Relaxed structures from a DFT study of Cr(acac)3 adsorbed on α-cristobalite SiO2(101) with 4.9 single silanols per nm²

They can include metastable forms and reference structures, such as a clean host or a free molecule. Learned potentials proposed many of the starting structures, and made any amorphous part.

A slab (C15CrH37O70Si32, net moment 3 μB), relaxed in r2SCAN+rVV10 with the first 40 atoms held:
155
Lattice="12.8567 0 0 -2.0524 12.6918 0 0 0 32" pbc="T T F"
H 7.08 2.814 5
H 3.353 5.987 5
H -0.375 9.16 5
H 8.755 12.333 5
H 1.73 0.184 5.474
H 10.859 3.357 5.474
H 7.132 6.53 5.474
H 3.405 9.703 5.474
O 5.86 1.102 6.332
O 2.133 4.275 6.332
O 11.262 7.448 6.332
O 7.535 10.621 6.332
Si 6.589 2.542 6.355
Si 2.862 5.715 6.355
Si -0.866 8.888 6.355
Si 8.264 12.061 6.355
Si 2.254 0.294 6.843
O 9.267 0.518 6.773
Si 11.383 3.467 6.843
O 5.539 3.691 6.773
Si 7.656 6.64 6.843
O 1.812 6.864 6.773
Si 3.929 9.813 6.843
O 10.941 10.037 6.773
O 0 2.816 6.898
O 9.129 5.989 6.898
O 5.402 9.162 6.898
O 1.675 12.335 6.898
Si 5.232 0.017 7.345
O 2.383 1.84 7.29
Si 1.505 3.19 7.345
O 11.512 5.013 7.29
Si 10.634 6.363 7.345
O 7.785 8.186 7.29
Si 6.907 9.536 7.345
O 4.058 11.358 7.29
O 7.806 2.577 7.414
O 4.078 5.75 7.414
O 0.351 8.923 7.414
O 9.48 12.096 7.414
Si 9.104 1.719 7.85
Si 5.375 4.893 7.848
Si 1.652 8.065 7.848
O 10.409 2.672 7.866
O 6.682 5.843 7.865
O 2.953 9.022 7.864
Si 10.778 11.237 7.856
O -0.774 12.19 7.865
O 5.244 0.641 8.835
O 1.54 3.816 8.829
O 10.651 6.985 8.836
O 6.964 10.196 8.813
O 8.896 1.145 9.346
O 5.148 4.33 9.342
O 1.472 7.479 9.341
O 10.575 10.674 9.359
O 5.572 8.446 10.16
Si 6.312 9.885 10.248
Si 4.621 0.386 10.301
O 0.145 2.112 10.264
Si 0.921 3.537 10.288
O 9.302 5.264 10.285
Si 10.052 6.697 10.306
O 1.785 11.659 10.29
O 5.256 11.048 10.614
O 3.618 1.588 10.683
O -0.121 4.71 10.659
O 9.006 7.866 10.695
Si 5.711 4.501 10.849
Si 9.412 1.294 10.87
Si 1.991 7.668 10.862
Si 11.076 10.83 10.892
O 10.896 0.687 11.038
O 7.177 3.847 10.958
O 3.479 7.076 11.061
O -0.306 10.202 11.074
O 9.522 2.84 11.337
O 5.856 6.06 11.267
Si 5.023 7.444 11.314
O 2.081 9.227 11.269
O -1.667 12.378 11.34
O 5.812 0.377 11.395
Si 12.429 1.077 11.376
O 2.091 3.564 11.397
Si 8.691 4.231 11.378
O 11.25 6.743 11.391
O 7.469 9.898 11.375
Si 1.228 10.595 11.382
O 8.4 0.469 11.827
Si 3.426 2.744 11.809
O 4.7 3.736 11.848
Si -0.302 5.86 11.782
O 0.985 6.847 11.818
Si 8.769 9.03 11.793
Si 5.06 12.182 11.756
O 10.055 10.013 11.851
O 8.759 4.938 12.824
O 5.223 8.195 12.754
O -0.197 1.7 12.863
O 1.331 11.216 12.879
H -0.37 2.636 13.024
H 6.133 8.197 13.087
O -0.513 5.116 13.202
H -1.133 8.45 13.202
O 8.364 8.414 13.242
H 4.948 10.52 13.233
H 2.207 11.468 13.194
O 4.76 11.465 13.186
O 3.273 2.133 13.3
H 2.467 1.633 13.465
H 9.788 2.056 13.561
H 9.191 4.535 13.605
H 8.773 7.619 13.606
H 6.536 5.92 13.82
H 11.875 5.628 13.892
H 0.342 8.021 14.052
C -0.606 8.559 14.151
H -0.392 9.611 14.322
C 9.968 1.8 14.603
H 10.571 0.897 14.66
H 5.297 5.326 14.949
C 6.186 5.946 14.854
H 8.987 1.615 15.05
O 10.03 4.098 15.091
O 11.031 6.751 15.051
H 5.931 6.981 15.091
C 10.593 2.958 15.305
C 11.457 7.95 15.257
O 8.388 6.164 15.626
C 7.302 5.498 15.738
C 11.698 2.782 16.128
H 12.144 1.799 16.159
Cr 10.105 5.602 16.365
C 11.236 8.676 16.425
H -1.236 9.684 16.457
H 6.135 3.957 16.619
C 7.107 4.428 16.619
C -0.533 3.814 16.848
H 1.555 4.125 16.968
O 11.862 4.989 16.981
H 1.06 2.508 17.499
C 0.789 3.562 17.506
C 8.05 3.981 17.548
C 10.567 8.197 17.557
O 9.241 4.423 17.651
O 10.08 7.03 17.679
H 8.358 2.057 18.39
H 6.656 2.576 18.418
C 7.685 2.906 18.527
H 0.767 3.94 18.528
H 10.855 10.061 18.615
C 10.387 9.089 18.749
H 9.319 9.222 18.934
H 7.846 3.278 19.541
H 10.804 8.597 19.629

A slab (C15CrH37O70Si32, net moment 3 μB), relaxed in r2SCAN+rVV10 with the first 40 atoms held:
155
Lattice="12.8567 0 0 -2.0524 12.6918 0 0 0 32" pbc="T T F"
H 7.08 2.814 5
H 3.353 5.987 5
H -0.375 9.16 5
H 8.755 12.333 5
H 1.73 0.184 5.474
H 10.859 3.357 5.474
H 7.132 6.53 5.474
H 3.405 9.703 5.474
O 5.86 1.102 6.332
O 2.133 4.275 6.332
O 11.262 7.448 6.332
O 7.535 10.621 6.332
Si 6.589 2.542 6.355
Si 2.862 5.715 6.355
Si -0.866 8.888 6.355
Si 8.264 12.061 6.355
Si 2.254 0.294 6.843
O 9.267 0.518 6.773
Si 11.383 3.467 6.843
O 5.539 3.691 6.773
Si 7.656 6.64 6.843
O 1.812 6.864 6.773
Si 3.929 9.813 6.843
O 10.941 10.037 6.773
O 0 2.816 6.898
O 9.129 5.989 6.898
O 5.402 9.162 6.898
O 1.675 12.335 6.898
Si 5.232 0.017 7.345
O 2.383 1.84 7.29
Si 1.505 3.19 7.345
O 11.512 5.013 7.29
Si 10.634 6.363 7.345
O 7.785 8.186 7.29
Si 6.907 9.536 7.345
O 4.058 11.358 7.29
O 7.806 2.577 7.414
O 4.078 5.75 7.414
O 0.351 8.923 7.414
O 9.48 12.096 7.414
Si 9.104 1.72 7.845
O 10.409 2.672 7.865
Si 5.379 4.892 7.852
O 6.679 5.849 7.863
Si 1.649 8.065 7.857
O 2.954 9.017 7.865
Si 10.776 11.241 7.853
O -0.771 12.186 7.865
O 5.269 0.622 8.84
O 1.565 3.819 8.826
O 10.671 7.009 8.821
O 6.92 10.16 8.834
O 8.881 1.149 9.336
O 5.204 4.311 9.349
O 1.445 7.508 9.364
O 10.531 10.714 9.361
O 0.157 2.103 10.222
O 9.224 5.311 10.2
Si 4.635 0.378 10.3
Si 0.916 3.532 10.269
Si 10.006 6.728 10.256
O 5.472 8.512 10.284
Si 6.271 9.921 10.289
O 1.781 11.659 10.302
O 3.626 1.593 10.626
O -0.135 4.72 10.582
O 8.982 7.922 10.613
O 5.273 11.136 10.642
Si 9.425 1.347 10.845
Si 5.686 4.521 10.882
Si 1.915 7.673 10.906
Si 11.048 10.862 10.887
O 10.894 0.705 10.991
O -0.337 10.224 11.001
O 7.164 3.914 11.125
O 3.392 7.062 11.117
O 9.558 2.908 11.243
Si 8.714 4.28 11.349
O 5.79 6.088 11.257
O 5.798 0.392 11.424
Si 12.414 1.117 11.364
O 2.069 3.564 11.401
O 11.165 6.715 11.384
Si 4.933 7.45 11.39
O 2.004 9.223 11.355
O 7.449 9.918 11.399
Si 1.182 10.613 11.39
O -1.689 12.401 11.388
Si -0.381 5.832 11.731
O 8.409 0.585 11.84
Si 3.399 2.705 11.781
O 4.647 3.741 11.838
O 0.885 6.836 11.841
Si 8.758 9.045 11.758
O 10.031 10.041 11.846
Si 5.095 12.268 11.794
O -0.313 1.95 12.747
O 8.954 4.979 12.808
O 5.072 8.081 12.881
O 1.341 11.211 12.888
H 9.871 4.954 13.12
O -0.722 5.062 13.127
H 1.063 12.117 13.077
O 3.216 1.911 13.171
H -0.485 4.121 13.158
H 5.967 8.266 13.191
O 8.441 8.325 13.184
H 8.698 7.399 13.267
O 5.007 11.614 13.274
H 2.241 4.989 13.41
H 4.312 10.965 13.419
H 9.383 11.863 13.494
H -0.225 1.5 13.622
H 10.384 0.514 13.932
H 2.69 2.312 13.896
C 8.811 12.302 14.316
H 4.928 0.292 14.487
C 2.477 5.124 14.469
H 3.512 4.801 14.608
H 8.04 11.598 14.618
H 2.385 6.181 14.705
O 12.708 0.82 15.168
O 1.701 3.001 15.151
C 1.572 4.276 15.302
H 2.297 11.55 15.323
C 9.733 12.654 15.439
C 2.713 12.545 15.476
O 2.559 0.54 15.912
H 3.675 12.49 15.982
C 3.788 0.714 16.207
C 0.64 4.862 16.151
H 0.58 5.94 16.154
Cr 1.078 1.676 16.48
C 9.564 12.05 16.681
H 8.764 11.331 16.776
C -0.329 4.151 16.876
O -0.377 2.886 16.988
C 4.265 1.654 17.131
H 10.467 4.536 17.202
H 5.332 1.695 17.295
H 11.495 5.972 17.419
C 11.429 4.898 17.571
O 0.537 0.406 17.849
O 2.187 2.575 17.796
C 10.375 12.277 17.801
C 3.456 2.504 17.885
H 11.466 4.672 18.639
H 3.794 4.451 18.661
H 5.151 3.332 18.943
C 4.068 3.421 18.901
H 9.34 10.769 18.956
C 10.119 11.519 19.07
H 11.046 11.046 19.396
H 3.644 3.2 19.882
H 9.831 12.226 19.851

A slab (C15CrH37O70Si32, net moment 3 μB), relaxed in r2SCAN+rVV10 with the first 40 atoms held:
155
Lattice="12.8567 0 0 -2.0524 12.6918 0 0 0 32" pbc="T T F"
H 7.08 2.814 5
H 3.353 5.987 5
H -0.375 9.16 5
H 8.755 12.333 5
H 1.73 0.184 5.474
H 10.859 3.357 5.474
H 7.132 6.53 5.474
H 3.405 9.703 5.474
O 5.86 1.102 6.332
O 2.133 4.275 6.332
O 11.262 7.448 6.332
O 7.535 10.621 6.332
Si 6.589 2.542 6.355
Si 2.862 5.715 6.355
Si -0.866 8.888 6.355
Si 8.264 12.061 6.355
Si 2.254 0.294 6.843
O 9.267 0.518 6.773
Si 11.383 3.467 6.843
O 5.539 3.691 6.773
Si 7.656 6.64 6.843
O 1.812 6.864 6.773
Si 3.929 9.813 6.843
O 10.941 10.037 6.773
O 0 2.816 6.898
O 9.129 5.989 6.898
O 5.402 9.162 6.898
O 1.675 12.335 6.898
Si 5.232 0.017 7.345
O 2.383 1.84 7.29
Si 1.505 3.19 7.345
O 11.512 5.013 7.29
Si 10.634 6.363 7.345
O 7.785 8.186 7.29
Si 6.907 9.536 7.345
O 4.058 11.358 7.29
O 7.806 2.577 7.414
O 4.078 5.75 7.414
O 0.351 8.923 7.414
O 9.48 12.096 7.414
Si 5.377 4.893 7.849
Si 1.648 8.066 7.848
Si 10.781 11.238 7.849
Si 9.103 1.718 7.856
O 10.408 2.671 7.866
O 6.681 5.845 7.866
O 2.955 9.016 7.865
O -0.775 12.195 7.864
O 5.287 0.674 8.814
O 1.515 3.812 8.836
O 10.665 6.99 8.83
O 6.926 10.161 8.834
O 5.17 4.318 9.345
O 1.421 7.501 9.341
O 10.603 10.651 9.341
O 8.9 1.153 9.358
Si 4.632 0.368 10.249
O 1.833 11.624 10.163
O 0.103 2.144 10.294
Si 0.891 3.56 10.302
O 9.271 5.287 10.268
Si 10.047 6.712 10.289
O 5.57 8.438 10.272
Si 6.32 9.87 10.301
O 3.581 1.535 10.613
O -0.11 4.766 10.681
O 9.007 7.886 10.663
O 5.274 11.04 10.687
Si 1.982 7.675 10.847
Si 9.398 1.309 10.892
Si 5.684 4.47 10.87
Si -1.74 10.843 10.864
O 7.167 3.862 11.044
O 3.448 7.022 10.96
O 10.872 0.681 11.078
O -0.253 10.248 11.07
O 9.513 2.858 11.338
O 5.794 6.016 11.334
O 2.126 9.235 11.261
Si 1.292 10.617 11.318
O -1.647 12.403 11.266
O 5.788 0.377 11.378
Si 12.405 1.076 11.384
O 2.08 3.551 11.398
Si 8.701 4.25 11.378
O 11.219 6.74 11.397
Si 4.964 7.408 11.371
O 7.514 9.916 11.39
O 8.374 0.494 11.848
Si 3.384 2.667 11.757
O 4.669 3.648 11.827
Si -0.302 5.92 11.808
O 0.971 6.913 11.848
Si 8.821 9.038 11.784
O 10.106 10.027 11.82
Si 5.038 12.2 11.79
O 5.045 8.124 12.812
O 1.498 11.361 12.759
O 12.507 1.693 12.883
O 8.937 4.869 12.866
H 8.76 5.805 13.029
H 2.408 11.357 13.093
H 3.281 1.006 13.237
H 0.525 1.949 13.197
O 3.087 1.95 13.187
O 8.609 8.298 13.207
O 4.641 11.575 13.237
H 7.969 11.618 13.2
O -0.456 5.307 13.299
H 11.591 4.815 13.466
H 6.048 5.202 13.571
H 5.458 7.708 13.597
H 5.041 10.766 13.582
H 2.772 9.041 13.795
H 8.123 8.804 13.889
H 9.427 11.187 14.077
C 8.479 11.728 14.158
H 10.745 0.088 14.331
C 6.248 4.954 14.611
H 6.868 4.063 14.664
C 2.406 9.018 14.823
H 1.546 8.354 14.885
O 7.244 9.921 15.04
H 5.276 4.75 15.073
O 6.279 7.258 15.081
H 2.097 10.032 15.085
C 6.857 6.127 15.303
C 7.664 11.122 15.25
O 4.597 9.29 15.611
C 3.529 8.596 15.712
C 7.964 5.971 16.128
H 8.424 4.994 16.166
H 9.844 0.173 16.444
Cr 6.323 8.765 16.353
C 7.417 11.852 16.41
H 2.399 7.016 16.576
C 3.356 7.517 16.587
C 8.572 7.016 16.845
H 10.654 7.366 16.97
O 8.091 8.183 16.975
H 10.188 5.739 17.498
C 9.897 6.787 17.505
C 4.303 7.097 17.525
C 6.734 11.372 17.535
O 5.479 7.573 17.64
O 6.264 10.199 17.658
H 4.678 5.199 18.401
H 2.951 5.632 18.364
C 3.959 6.014 18.504
H 9.866 7.164 18.528
H 9.021 0.56 18.578
C 6.519 12.271 18.715
H 5.446 12.383 18.883
H 4.065 6.404 19.518
H 6.933 11.796 19.606
